Relaxed structures: amorphous PYO4 on 4H-SiC

The learned potential PET-MAD made the insulator by melting and quenching. DFT then relaxed each cell, the stacks only partly.

A periodic stack with two interfaces, and hydrogen caps where the channel is cut (C120H24O76P16Si120Y16), relaxed in r2SCAN:
372
Lattice="9.2284 5.328 0 -9.2284 5.328 0 0 0 46.2752" pbc="T T T"
Si -3.119 5.324 0.05
Si 3.062 5.282 0.027
Si -1.511 7.953 0.01
Si 0.008 10.612 0.03
Si 1.557 2.655 0.064
Si 4.679 2.7 0.075
Si -0.023 5.382 0.07
C -3.045 1.792 0.591
C 0.024 1.766 0.613
C -7.667 4.441 0.634
C -4.639 4.411 0.619
C -1.538 4.446 0.607
C 1.513 4.439 0.608
C -6.129 7.11 0.604
C 3.107 7.068 0.563
C -1.546 9.733 0.605
C 4.611 4.47 0.654
C -3.042 7.093 0.668
C 0.032 7.13 0.657
Si -3.073 1.783 2.486
Si 0.004 1.773 2.513
Si -7.682 4.439 2.506
Si -4.624 4.428 2.5
Si -1.542 4.438 2.509
Si 1.534 4.44 2.529
Si 4.614 4.453 2.526
Si -6.15 7.097 2.508
Si -3.066 7.102 2.533
Si 0.003 7.115 2.529
Si 3.09 7.096 2.489
Si -1.542 9.755 2.504
C -1.538 0.888 3.142
C 1.538 0.888 3.142
C -6.152 3.552 3.142
C -3.076 3.552 3.142
C 0 3.552 3.142
C 3.076 3.552 3.142
C 6.152 3.552 3.142
C -4.614 6.216 3.142
C -1.538 6.216 3.142
C 1.538 6.216 3.142
C 4.614 6.216 3.142
C 0 8.88 3.142
Si -1.538 0.888 5.036
Si 1.538 0.888 5.036
Si -6.152 3.552 5.036
Si -3.076 3.552 5.036
Si 0 3.552 5.036
Si 3.076 3.552 5.036
Si 6.152 3.552 5.036
Si -4.614 6.216 5.036
Si -1.538 6.216 5.036
Si 1.538 6.216 5.036
Si 4.614 6.216 5.036
Si 0 8.88 5.036
C -3.076 1.776 5.666
C 0 1.776 5.666
C 3.076 1.776 5.666
C -7.69 4.44 5.666
C -4.614 4.44 5.666
C -1.538 4.44 5.666
C 1.538 4.44 5.666
C 4.614 4.44 5.666
C 7.69 4.44 5.666
C -3.076 7.104 5.666
C 0 7.104 5.666
C 3.076 7.104 5.666
Si -3.076 1.776 7.554
Si 0 1.776 7.554
Si 3.076 1.776 7.554
Si -7.69 4.44 7.554
Si -4.614 4.44 7.554
Si -1.538 4.44 7.554
Si 1.538 4.44 7.554
Si 4.614 4.44 7.554
Si 7.69 4.44 7.554
Si -3.076 7.104 7.554
Si 0 7.104 7.554
Si 3.076 7.104 7.554
C 0 0 8.178
C -4.614 2.664 8.178
C -1.538 2.664 8.178
C 1.538 2.664 8.178
C 4.614 2.664 8.178
C -6.152 5.328 8.178
C -3.076 5.328 8.178
C 0 5.328 8.178
C 3.076 5.328 8.178
C 6.152 5.328 8.178
C -1.538 7.992 8.178
C 1.538 7.992 8.178
Si 0 0 10.071
Si -4.614 2.664 10.071
Si -1.538 2.664 10.071
Si 1.538 2.664 10.071
Si 4.614 2.664 10.071
Si -6.152 5.328 10.071
Si -3.076 5.328 10.071
Si 0 5.328 10.071
Si 3.076 5.328 10.071
Si 6.152 5.328 10.071
Si -1.538 7.992 10.071
Si 1.538 7.992 10.071
C -3.076 1.776 10.702
C 0 1.776 10.702
C 3.076 1.776 10.702
C -7.69 4.44 10.702
C -4.614 4.44 10.702
C -1.538 4.44 10.702
C 1.538 4.44 10.702
C 4.614 4.44 10.702
C 7.69 4.44 10.702
C -3.076 7.104 10.702
C 0 7.104 10.702
C 3.076 7.104 10.702
H -3.076 1.776 11.772
H 0 1.776 11.772
H 3.076 1.776 11.772
H -7.69 4.44 11.772
H -4.614 4.44 11.772
H -1.538 4.44 11.772
H 1.538 4.44 11.772
H 4.614 4.44 11.772
H 7.69 4.44 11.772
H -3.076 7.104 11.772
H 0 7.104 11.772
H 3.076 7.104 11.772
H -3.076 1.776 15.632
H 0 1.776 15.632
H 3.076 1.776 15.632
H -7.69 4.44 15.632
H -4.614 4.44 15.632
H -1.538 4.44 15.632
H 1.538 4.44 15.632
H 4.614 4.44 15.632
H 7.69 4.44 15.632
H -3.076 7.104 15.632
H 0 7.104 15.632
H 3.076 7.104 15.632
C -3.076 1.776 16.702
C 0 1.776 16.702
C 3.076 1.776 16.702
C -7.69 4.44 16.702
C -4.614 4.44 16.702
C -1.538 4.44 16.702
C 1.538 4.44 16.702
C 4.614 4.44 16.702
C 7.69 4.44 16.702
C -3.076 7.104 16.702
C 0 7.104 16.702
C 3.076 7.104 16.702
Si 0 0 17.333
Si -4.614 2.664 17.333
Si -1.538 2.664 17.333
Si 1.538 2.664 17.333
Si 4.614 2.664 17.333
Si -6.152 5.328 17.333
Si -3.076 5.328 17.333
Si 0 5.328 17.333
Si 3.076 5.328 17.333
Si 6.152 5.328 17.333
Si -1.538 7.992 17.333
Si 1.538 7.992 17.333
C 0 0 19.227
C -4.614 2.664 19.227
C -1.538 2.664 19.227
C 1.538 2.664 19.227
C 4.614 2.664 19.227
C -6.152 5.328 19.227
C -3.076 5.328 19.227
C 0 5.328 19.227
C 3.076 5.328 19.227
C 6.152 5.328 19.227
C -1.538 7.992 19.227
C 1.538 7.992 19.227
Si -3.076 1.776 19.85
Si 0 1.776 19.85
Si 3.076 1.776 19.85
Si -7.69 4.44 19.85
Si -4.614 4.44 19.85
Si -1.538 4.44 19.85
Si 1.538 4.44 19.85
Si 4.614 4.44 19.85
Si 7.69 4.44 19.85
Si -3.076 7.104 19.85
Si 0 7.104 19.85
Si 3.076 7.104 19.85
C -3.076 1.776 21.738
C 0 1.776 21.738
C 3.076 1.776 21.738
C -7.69 4.44 21.738
C -4.614 4.44 21.738
C -1.538 4.44 21.738
C 1.538 4.44 21.738
C 4.614 4.44 21.738
C 7.69 4.44 21.738
C -3.076 7.104 21.738
C 0 7.104 21.738
C 3.076 7.104 21.738
Si -1.538 0.888 22.369
Si 1.538 0.888 22.369
Si -6.152 3.552 22.369
Si -3.076 3.552 22.369
Si 0 3.552 22.369
Si 3.076 3.552 22.369
Si 6.152 3.552 22.369
Si -4.614 6.216 22.369
Si -1.538 6.216 22.369
Si 1.538 6.216 22.369
Si 4.614 6.216 22.369
Si 0 8.88 22.369
C -1.538 0.888 24.262
C 1.538 0.888 24.262
C -6.152 3.552 24.262
C -3.076 3.552 24.262
C 0 3.552 24.262
C 3.076 3.552 24.262
C 6.152 3.552 24.262
C -4.614 6.216 24.262
C -1.538 6.216 24.262
C 1.538 6.216 24.262
C 4.614 6.216 24.262
C 0 8.88 24.262
Si -7.686 4.437 24.844
Si -3.072 1.775 24.902
Si -0.002 1.777 24.896
Si -4.62 4.43 24.912
Si -1.538 4.441 24.912
Si 1.532 4.441 24.934
Si 4.6 4.449 24.896
Si 7.691 4.444 24.861
Si -6.151 7.1 24.91
Si -3.076 7.099 24.863
Si -0.005 7.102 24.879
Si 3.076 7.101 24.905
C 7.688 4.443 26.749
C -3.089 7.103 26.72
C 1.532 9.761 26.69
C 0.001 1.762 26.789
C -4.639 4.417 26.811
C -1.549 4.453 26.78
C 4.575 4.458 26.8
C -0.015 7.12 26.774
C 3.06 7.103 26.796
C 6.167 7.088 26.792
C 1.517 4.444 26.869
C -6.156 7.094 26.878
Si 6.146 5.318 27.327
Si -4.589 7.998 27.35
Si -1.565 7.987 27.302
Si 1.529 8.003 27.312
Si 0.015 10.637 27.32
Si 1.5 2.659 27.434
Si -6.182 5.273 27.4
Si -3.102 5.326 27.422
Si -1.533 2.682 27.471
Si -0.047 5.36 27.478
Si 3.036 5.368 27.54
Si 4.629 7.956 27.472
O -1.442 2.738 29.047
O 6.155 4.99 29.05
O -3.156 5.427 29.001
O 4.711 7.76 29.046
O -4.305 8.136 29.015
O -1.768 8.147 28.984
O 1.462 8.204 29.011
O 0.204 10.406 28.975
O 1.461 2.53 29.093
O -6.517 5.077 29.055
O -0.085 5.603 29.078
O 3.005 5.5 29.181
P -3.027 8.798 29.608
P 1.436 9.691 29.656
Y -1.861 4.505 30.396
P 1.233 2.727 30.602
Y 4.805 6.308 30.606
Y 1.348 6.179 30.753
O 0.579 4.054 30.966
O 2.715 2.715 31.146
O -3.039 8.861 31.075
O 1.325 9.568 31.1
O 0.463 1.62 31.282
O -3.017 2.853 31.476
O 3.369 7.748 31.579
O -1.753 6.058 31.836
O 3.104 5.008 31.961
O -5.15 4.905 32.178
P 3.06 3.572 32.509
P -5.538 3.547 32.55
O 5.838 6.095 32.654
O 0.929 7.015 32.802
P -3.052 2.214 32.867
Y -2.846 7.371 32.948
O 4.336 2.998 33.028
Y 0.22 1.854 33.437
O 1.868 3.279 33.429
O -4.365 2.921 33.562
O -1.822 2.544 33.684
O -1.519 8.915 33.677
O 2.508 8.888 33.657
P 1.554 7.594 34.02
O -9.127 5.354 34.481
P -0.653 9.396 34.809
O 2.441 6.756 34.88
O 0.513 8.273 34.981
O -2.772 6.681 35.487
O -3.674 4.321 35.908
O 5.483 6.567 35.937
Y 3.959 8.097 35.89
O -1.341 9.456 36.142
O 4.53 4.257 36.393
P -3.078 5.556 36.483
P 4.901 5.612 36.975
O -1.681 5.1 37.232
Y -2.985 8.441 37.222
O -6.528 3.942 37.289
O -3.881 6.204 37.625
O 3.732 6.455 37.624
O -1.154 7.394 38.117
O 5.84 5.316 38.175
P -1.124 5.94 38.482
P -6.375 4.024 38.791
O 0.22 5.407 38.959
O -4.913 3.638 39.197
O -3.798 8.136 39.327
O -6.585 5.448 39.376
O 1.857 8.434 39.546
O -2.047 5.642 39.723
Y 4.526 6.708 39.745
O -2.668 2.158 39.826
Y -4.28 5.827 39.943
Y 0.326 9.847 40.338
P -3.251 8.735 40.635
O -1.754 9.05 40.605
O -0.442 1.273 40.756
P -1.735 2.063 40.98
O 5.203 4.706 41.004
Y -0.172 5.339 41.157
O -1.3 3.46 41.508
O -3.586 7.58 41.612
O 3.794 7.098 41.829
O -4.521 4.814 42.051
O -8.055 4.909 42.174
O -2.39 1.469 42.276
O 0.267 7.12 42.593
O 1.148 4.333 42.666
O 3.315 3.227 42.768
O -1.66 5.766 42.839
Y 4.829 5.627 43.039
Y 2.754 8.85 43.024
Y -0.015 1.25 43.218
Y -2.903 3.74 43.266
Y -4.609 6.64 43.375
P 2.23 3.853 43.596
P -0.68 6.622 43.684
O -4.546 2.654 44.503
O 2.892 4.993 44.513
O -1.365 2.712 44.589
O 1.571 2.779 44.576
O -6.123 5.374 44.559
O 6.136 5.375 44.647
O -1.378 7.702 44.564
O -3.258 5.345 44.711
O -0.02 5.606 44.682
O 1.687 8.012 44.658
O -0.022 10.587 44.708
O 4.848 2.823 44.781
Si -4.584 2.649 46.172
Si -1.496 2.663 46.224
Si -6.152 5.321 46.204
Si 6.167 5.338 46.242
Si 1.583 8.007 46.247

A periodic stack with two interfaces, and hydrogen caps where the channel is cut (C120H24O76P16Si120Y16), relaxed in r2SCAN:
372
Lattice="9.2284 5.328 0 -9.2284 5.328 0 0 0 44.9405" pbc="T T T"
Si -3.07 5.313 0.042
Si -0.016 5.303 0.041
Si 6.096 5.368 0.039
Si -1.501 8.003 0.003
Si -0.007 10.644 0.025
Si -1.545 2.69 0.076
C -3.056 7.117 0.539
C -3.076 1.798 0.635
C -0.006 1.769 0.571
C 3.086 1.794 0.632
C 1.517 4.449 0.632
C 7.664 4.449 0.592
C -7.706 4.459 0.625
C -4.61 4.463 0.63
C 4.598 4.465 0.63
C -0.001 7.095 0.6
C -1.544 4.446 0.705
C 3.072 7.131 0.652
Si -3.081 1.78 2.521
Si 0.005 1.771 2.5
Si 3.079 1.78 2.495
Si -7.69 4.446 2.506
Si -4.615 4.444 2.507
Si 1.536 4.442 2.505
Si 4.606 4.444 2.503
Si 7.684 4.439 2.514
Si -3.073 7.106 2.489
Si 0.003 7.097 2.509
Si 3.075 7.109 2.509
Si -1.539 4.439 2.553
C -1.538 0.888 3.142
C 1.538 0.888 3.142
C -6.152 3.552 3.142
C -3.076 3.552 3.142
C 0 3.552 3.142
C 3.076 3.552 3.142
C 6.152 3.552 3.142
C -4.614 6.216 3.142
C -1.538 6.216 3.142
C 1.538 6.216 3.142
C 4.614 6.216 3.142
C 0 8.88 3.142
Si -1.538 0.888 5.036
Si 1.538 0.888 5.036
Si -6.152 3.552 5.036
Si -3.076 3.552 5.036
Si 0 3.552 5.036
Si 3.076 3.552 5.036
Si 6.152 3.552 5.036
Si -4.614 6.216 5.036
Si -1.538 6.216 5.036
Si 1.538 6.216 5.036
Si 4.614 6.216 5.036
Si 0 8.88 5.036
C -3.076 1.776 5.666
C 0 1.776 5.666
C 3.076 1.776 5.666
C -7.69 4.44 5.666
C -4.614 4.44 5.666
C -1.538 4.44 5.666
C 1.538 4.44 5.666
C 4.614 4.44 5.666
C 7.69 4.44 5.666
C -3.076 7.104 5.666
C 0 7.104 5.666
C 3.076 7.104 5.666
Si -3.076 1.776 7.554
Si 0 1.776 7.554
Si 3.076 1.776 7.554
Si -7.69 4.44 7.554
Si -4.614 4.44 7.554
Si -1.538 4.44 7.554
Si 1.538 4.44 7.554
Si 4.614 4.44 7.554
Si 7.69 4.44 7.554
Si -3.076 7.104 7.554
Si 0 7.104 7.554
Si 3.076 7.104 7.554
C 0 0 8.178
C -4.614 2.664 8.178
C -1.538 2.664 8.178
C 1.538 2.664 8.178
C 4.614 2.664 8.178
C -6.152 5.328 8.178
C -3.076 5.328 8.178
C 0 5.328 8.178
C 3.076 5.328 8.178
C 6.152 5.328 8.178
C -1.538 7.992 8.178
C 1.538 7.992 8.178
Si 0 0 10.071
Si -4.614 2.664 10.071
Si -1.538 2.664 10.071
Si 1.538 2.664 10.071
Si 4.614 2.664 10.071
Si -6.152 5.328 10.071
Si -3.076 5.328 10.071
Si 0 5.328 10.071
Si 3.076 5.328 10.071
Si 6.152 5.328 10.071
Si -1.538 7.992 10.071
Si 1.538 7.992 10.071
C -3.076 1.776 10.702
C 0 1.776 10.702
C 3.076 1.776 10.702
C -7.69 4.44 10.702
C -4.614 4.44 10.702
C -1.538 4.44 10.702
C 1.538 4.44 10.702
C 4.614 4.44 10.702
C 7.69 4.44 10.702
C -3.076 7.104 10.702
C 0 7.104 10.702
C 3.076 7.104 10.702
H -3.076 1.776 11.772
H 0 1.776 11.772
H 3.076 1.776 11.772
H -7.69 4.44 11.772
H -4.614 4.44 11.772
H -1.538 4.44 11.772
H 1.538 4.44 11.772
H 4.614 4.44 11.772
H 7.69 4.44 11.772
H -3.076 7.104 11.772
H 0 7.104 11.772
H 3.076 7.104 11.772
H -3.076 1.776 15.632
H 0 1.776 15.632
H 3.076 1.776 15.632
H -7.69 4.44 15.632
H -4.614 4.44 15.632
H -1.538 4.44 15.632
H 1.538 4.44 15.632
H 4.614 4.44 15.632
H 7.69 4.44 15.632
H -3.076 7.104 15.632
H 0 7.104 15.632
H 3.076 7.104 15.632
C -3.076 1.776 16.702
C 0 1.776 16.702
C 3.076 1.776 16.702
C -7.69 4.44 16.702
C -4.614 4.44 16.702
C -1.538 4.44 16.702
C 1.538 4.44 16.702
C 4.614 4.44 16.702
C 7.69 4.44 16.702
C -3.076 7.104 16.702
C 0 7.104 16.702
C 3.076 7.104 16.702
Si 0 0 17.333
Si -4.614 2.664 17.333
Si -1.538 2.664 17.333
Si 1.538 2.664 17.333
Si 4.614 2.664 17.333
Si -6.152 5.328 17.333
Si -3.076 5.328 17.333
Si 0 5.328 17.333
Si 3.076 5.328 17.333
Si 6.152 5.328 17.333
Si -1.538 7.992 17.333
Si 1.538 7.992 17.333
C 0 0 19.227
C -4.614 2.664 19.227
C -1.538 2.664 19.227
C 1.538 2.664 19.227
C 4.614 2.664 19.227
C -6.152 5.328 19.227
C -3.076 5.328 19.227
C 0 5.328 19.227
C 3.076 5.328 19.227
C 6.152 5.328 19.227
C -1.538 7.992 19.227
C 1.538 7.992 19.227
Si -3.076 1.776 19.85
Si 0 1.776 19.85
Si 3.076 1.776 19.85
Si -7.69 4.44 19.85
Si -4.614 4.44 19.85
Si -1.538 4.44 19.85
Si 1.538 4.44 19.85
Si 4.614 4.44 19.85
Si 7.69 4.44 19.85
Si -3.076 7.104 19.85
Si 0 7.104 19.85
Si 3.076 7.104 19.85
C -3.076 1.776 21.738
C 0 1.776 21.738
C 3.076 1.776 21.738
C -7.69 4.44 21.738
C -4.614 4.44 21.738
C -1.538 4.44 21.738
C 1.538 4.44 21.738
C 4.614 4.44 21.738
C 7.69 4.44 21.738
C -3.076 7.104 21.738
C 0 7.104 21.738
C 3.076 7.104 21.738
Si -1.538 0.888 22.369
Si 1.538 0.888 22.369
Si -6.152 3.552 22.369
Si -3.076 3.552 22.369
Si 0 3.552 22.369
Si 3.076 3.552 22.369
Si 6.152 3.552 22.369
Si -4.614 6.216 22.369
Si -1.538 6.216 22.369
Si 1.538 6.216 22.369
Si 4.614 6.216 22.369
Si 0 8.88 22.369
C -1.538 0.888 24.262
C 1.538 0.888 24.262
C -6.152 3.552 24.262
C -3.076 3.552 24.262
C 0 3.552 24.262
C 3.076 3.552 24.262
C 6.152 3.552 24.262
C -4.614 6.216 24.262
C -1.538 6.216 24.262
C 1.538 6.216 24.262
C 4.614 6.216 24.262
C 0 8.88 24.262
Si 1.539 9.763 24.824
Si -0.005 1.786 24.88
Si 3.074 1.775 24.88
Si -4.606 4.437 24.909
Si -1.531 4.434 24.909
Si 1.535 4.435 24.894
Si 4.621 4.432 24.914
Si 7.681 4.44 24.869
Si -3.072 7.102 24.895
Si 0.004 7.096 24.891
Si 3.071 7.102 24.89
Si 6.149 7.099 24.909
C 7.685 4.44 26.748
C 1.536 9.758 26.677
C -0.01 1.781 26.774
C -1.515 4.421 26.807
C 1.539 4.421 26.77
C 4.63 4.408 26.837
C -6.161 7.085 26.767
C -3.061 7.1 26.787
C 0.01 7.09 26.787
C 3.055 7.099 26.796
C 6.137 7.085 26.8
C -4.601 4.429 26.853
Si 9.221 5.328 27.203
Si -6.173 5.315 27.303
Si 1.52 8.007 27.338
Si 1.536 2.652 27.444
Si -3.021 5.337 27.438
Si 3.066 5.301 27.388
Si -4.618 7.931 27.402
Si 4.593 7.944 27.449
Si -1.519 8.006 27.402
Si -1.554 2.64 27.451
Si 0.031 5.309 27.452
Si 6.176 5.312 27.477
O -9.058 5.245 28.904
O 1.541 2.649 29.046
O -6.493 5.18 28.985
O 3.047 5.314 29.002
O -4.704 7.623 29.023
O -1.409 8.066 28.998
O -1.632 2.556 29.096
O -2.861 5.335 29.072
O 6.286 5.319 29.116
O 0.105 5.356 29.098
O 4.533 7.854 29.091
O 1.453 8.383 29.061
P -7.789 4.539 29.534
Y -3.231 3.543 30.286
Y 1.73 4.285 30.43
Y -1.312 6.55 30.403
Y 4.514 5.85 30.58
Y 7.853 6.07 30.637
P -4.669 7.607 30.591
O 4.01 3.648 31.001
O -8.021 4.797 30.989
O -3.261 7.322 31.031
O -5.583 6.512 31.153
O 6.163 7.042 31.376
O -0.199 2.783 31.588
O 2.721 5.993 31.72
O 0.27 5.198 31.938
O -2.057 4.575 31.966
O 7.105 4.352 32.164
O -0.429 7.838 32.266
P -0.635 4.016 32.359
Y -7 5.933 32.692
P -1.638 8.503 32.972
O 2.64 8.953 32.965
Y 1.506 6.806 33.251
O 2.449 2.74 33.387
O 0.208 0.522 33.569
O -2.53 7.433 33.571
O -0.663 3.904 33.867
O -4.323 3.887 34.05
P -5.816 3.766 34.305
Y -2.598 5.224 34.284
O -1.048 9.171 34.379
P 2.63 3.292 34.784
O -6.278 5.165 34.835
P 8.74 5.299 34.78
O 2.355 4.816 34.905
O 0.051 6.414 34.861
O 7.553 6.217 35.116
O 2.925 7.898 35.148
O 4.155 2.991 35.165
O 1.692 2.612 35.798
O -2.055 3.304 35.815
Y 0.049 4.438 36.043
O 0.323 10.229 35.994
O -2.085 5.871 36.231
O 5.435 6.816 36.163
P -2.346 1.882 36.293
Y -0.806 7.722 36.387
O -2.929 8.572 36.548
P 4.804 3.075 36.679
Y 3.409 6.253 36.768
Y -6.952 5.655 37.039
O 4.077 4.242 37.305
O -4.75 7.028 37.281
O 0.953 6.138 37.366
O -1.621 1.611 37.567
O -5.173 4.502 37.715
Y -3.007 5.662 38.128
O -0.629 4.507 38.313
O 1.606 1.728 38.431
O 3.863 7.41 38.462
O -1.086 6.903 38.563
P 0.107 5.862 38.722
O 1.046 9.416 38.65
P -4.839 3.45 38.838
O -3.277 3.557 38.83
O 8.526 5.643 39.674
Y -1.377 2.501 39.77
P 1.848 1.859 39.94
O 0.913 5.888 39.935
P 0.487 10.111 39.865
O -5.356 3.935 40.151
O 3.242 2.244 40.292
O 0.75 2.71 40.529
O -7.574 5.65 40.517
O 0.243 9.057 41.124
O -1.611 4.308 41.238
O 4.813 4.941 41.173
O 6.505 6.804 41.165
O 7.222 4.419 41.524
P 6.031 5.519 41.781
Y 3.092 3.683 42.095
Y -6.144 3.548 42.179
P -0.764 9.338 42.354
P -1.559 4.396 42.726
O -1.233 8.152 43.2
O -0.189 10.472 43.211
O -4.623 2.709 43.327
O 1.595 2.722 43.303
O 4.618 2.792 43.283
O -1.539 2.959 43.349
O -2.807 5.155 43.303
O -0.312 5.161 43.296
O -6.147 5.294 43.313
O 2.976 5.409 43.333
O 6.093 5.544 43.324
O 1.483 8.081 43.326
Si -4.627 2.682 44.928
Si 1.563 2.677 44.887
Si 4.6 2.695 44.876
Si -6.15 5.365 44.913
Si 3.043 5.374 44.92
Si 1.548 8 44.926
